Relaxed structures from a DFT study of gaseous OH; name: hydroxyl radical

They can include metastable forms and fragments. An ion may have rearranged or come apart. Learned potentials proposed many of the starting structures.

The cation of OH (1 H and 1 O atoms, charge +1, triplet), relaxed in ωB97X-D3(BJ):
2
pbc="F F F"
O 0.515 -0.055 -0.027
H -0.515 0.055 0.027

The anion of OH (1 H and 1 O atoms, charge -1, singlet), relaxed in ωB97X-D3(BJ):
2
pbc="F F F"
O 0.481 -0.036 0.011
H -0.481 0.036 -0.011
